Hexagonal Ti4Cd3 from first principles

Ti4Cd3 was modelled from Ti4In3 (P6/mmm; itself a constructed crystal) by replacing In by Cd.

How was it computed?
The geometry is from r2SCAN (our DFT code, 500 eV cutoff) under symmetry constraints. Single-point runs followed with PBEsol+SOC (VASP). Values from the hybrid HSE06 (our DFT code) and PBEsol (our DFT code) follow a separate relaxation.

Computing times, on virtual CPUs of a shared AMD EPYC server
Method | k-points | One run
r2SCAN (our DFT code) | 8×8×7 | 78 s on 1 CPU
PBEsol (our DFT code) | 8×8×7 | 52 s on 1 CPU
PBEsol+SOC (VASP) | 8×8×7 | not given
r2SCAN+D3(BJ) (our DFT code) | 8×8×7 | 77 s on 1 CPU
HSE06 (our DFT code) | 7×7×6 | 53 s on 12 CPUs
PBEsol+DMFT (w2dynamics) | 8×8×8 | not given
One run is the wall time to compute the 7-atom cell from scratch, at fixed geometry with those k-points, plus any analysis of its bands, orbitals and charges, which differs between methods. DMFT's k-points and times are for primitive cells, which can have fewer atoms, and one run covers its bands and all the iterations of its loop.

r2SCAN tends to overstate a metal's moments. HSE06 tends to make a metal's bands too wide and its moments too large, so a GGA is often nearer to measurement. The density of states is a broadened average over interpolated bands, and can be 20% or more from the value at the Fermi level itself. The spins were started parallel, and another order may lie lower.

What does the calculation predict?
Property | Method and value
Formation energy (eV/atom) | PBEsol gives 0.095
Spin moment per atom (μB) | HSE06 gives 0.24, PBEsol gives 0.12, PBEsol+SOC gives 0.09
Volume per atom (Å³) | PBEsol gives 17.98
Bulk modulus (GPa) | PBEsol gives 108
Density of states at E_F (states/eV per atom) | HSE06 gives 0.68, PBEsol gives 1.24, PBEsol+SOC gives 1.29
Shear modulus (GPa) | PBEsol gives 50
Debye temperature from elasticity (K) | PBEsol gives 340

The machine-learned potential SevenNet-0 disagrees on the shear modulus, giving 34 GPa. Dynamical mean-field theory (PBEsol+DMFT in w2dynamics; U = 3.7 eV and J = 0.57 eV on Ti d) describes the paramagnet at 600 K. Such results depend on U and J. The paramagnet is a Fermi liquid. It has a mass enhancement of 1.4 and no large unscreened d moment.

What is known of its stability?
At 0 K, PBEsol finds no imaginary vibration at the zone centre. In r2SCAN it is unstable against its elements.

Where are the atoms?
data_Ti4Cd3
_symmetry_space_group_name_H-M 'P6/mmm'
_symmetry_Int_Tables_number 191
_cell_length_a 5.394
_cell_length_b 5.394
_cell_length_c 5.204
_cell_angle_alpha 90
_cell_angle_beta 90
_cell_angle_gamma 120
loop_
_atom_site_label
_atom_site_fract_x
_atom_site_fract_y
_atom_site_fract_z
Ti1 0.3333 0.6667 0
Ti2 0 0 0.2205
Cd1 0 0.5 0.5